Relaxed crystal structures

Ga2Si2O7 (P21/c), relaxed in r2SCAN+rVV10:
{"group": "P2_1/c", "cell": {"a": 4.728, "b": 9.393, "c": 5.484, "beta": 102.06}, "sites": [["Ga", "4e", 0.35, 0.1807, 0.6438], ["Si", "4e", 0.1519, 0.6024, 0.3318], ["O", "2a", 0, 0, 0], ["O", "4e", 0.1028, 0.2106, 0.3095], ["O", "4e", 0.2994, 0.5106, 0.1466], ["O", "4e", 0.4043, 0.7015, 0.505]]}

Ga2Si2O7 (C2/c), relaxed in r2SCAN+rVV10:
{"group": "C2/c", "cell": {"a": 6.887, "b": 7.907, "c": 9.382, "beta": 110.16}, "sites": [["Ga", "8f", 0.958, 0.3192, 0.5201], ["Si", "8f", 0.1977, -0.0002, 0.2036], ["O", "4e", 0, 0.0511, 0.25], ["O", "8f", 0.397, 0.9817, 0.3625], ["O", "8f", 0.2481, 0.1606, 0.1106], ["O", "8f", 0.1618, 0.8336, 0.1012]]}

SrZrSi2O7 (P21/c), relaxed in r2SCAN+rVV10:
{"group": "P2_1/c", "cell": {"a": 7.759, "b": 8.041, "c": 10.07, "beta": 111.93}, "sites": [["Sr", "4e", 0.2168, 0.0182, 0.2045], ["Zr", "4e", 0.2436, 0.0108, 0.7553], ["Si", "4e", 0.1757, 0.7135, 0.961], ["Si", "4e", 0.4343, 0.2469, 0.5414], ["O", "4e", 0.0256, 0.5908, 0.8506], ["O", "4e", 0.1316, 0.5937, 0.407], ["O", "4e", 0.1965, 0.7065, 0.1265], ["O", "4e", 0.3083, 0.2319, 0.8742], ["O", "4e", 0.3279, 0.1336, 0.6177], ["O", "4e", 0.3684, 0.6543, 0.9394], ["O", "4e", 0.4873, 0.0782, 0.1282]]}

Al2Si2O7 (C2/c), relaxed in r2SCAN+rVV10:
{"group": "C2/c", "cell": {"a": 6.87, "b": 7.648, "c": 9.386, "beta": 111.48}, "sites": [["Al", "8f", 0.177, 0.0739, 0.4788], ["Si", "8f", 0.2401, 0.2528, 0.7956], ["O", "4e", 0, 0.6832, 0.25], ["O", "8f", 0.1076, 0.089, 0.106], ["O", "8f", 0.2103, 0.4209, 0.1046], ["O", "8f", 0.2175, 0.2686, 0.3658]]}

SrTiSi2O7 (Cmcm), relaxed in r2SCAN+rVV10:
{"group": "Cmcm", "cell": {"a": 5.336, "b": 14.355, "c": 7.068}, "sites": [["Sr", "4c", 0, 0.301, 0.25], ["Ti", "4c", 0, 0.6084, 0.25], ["Si", "8f", 0, 0.1098, 0.5251], ["O", "4a", 0, 0, 0], ["O", "4c", 0, 0.4921, 0.25], ["O", "4c", 0, 0.8593, 0.25], ["O", "16h", 0.2507, 0.1547, 0.0627]]}

SrTiSi2O7 (P21/c), relaxed in r2SCAN+rVV10:
{"group": "P2_1/c", "cell": {"a": 7.6, "b": 7.759, "c": 9.762, "beta": 111.29}, "sites": [["Sr", "4e", 0.2086, 0.0254, 0.1976], ["Ti", "4e", 0.2425, 0.0159, 0.7544], ["Si", "4e", 0.1742, 0.7075, 0.9619], ["Si", "4e", 0.4392, 0.2473, 0.5454], ["O", "4e", 0.0151, 0.5898, 0.844], ["O", "4e", 0.1436, 0.5908, 0.4111], ["O", "4e", 0.19, 0.6973, 0.1312], ["O", "4e", 0.3053, 0.2229, 0.8767], ["O", "4e", 0.3192, 0.1384, 0.6223], ["O", "4e", 0.3698, 0.6392, 0.9413], ["O", "4e", 0.506, 0.0761, 0.1387]]}

In2Si2O7 (C2/m), relaxed in r2SCAN+rVV10:
{"group": "C2/m", "cell": {"a": 6.639, "b": 8.603, "c": 4.698, "beta": 102.71}, "sites": [["In", "4g", 0, 0.3071, 0], ["Si", "4i", 0.2208, 0, 0.4109], ["O", "2c", 0, 0, 0.5], ["O", "4i", 0.39, 0, 0.7181], ["O", "8j", 0.2358, 0.1564, 0.2195]]}
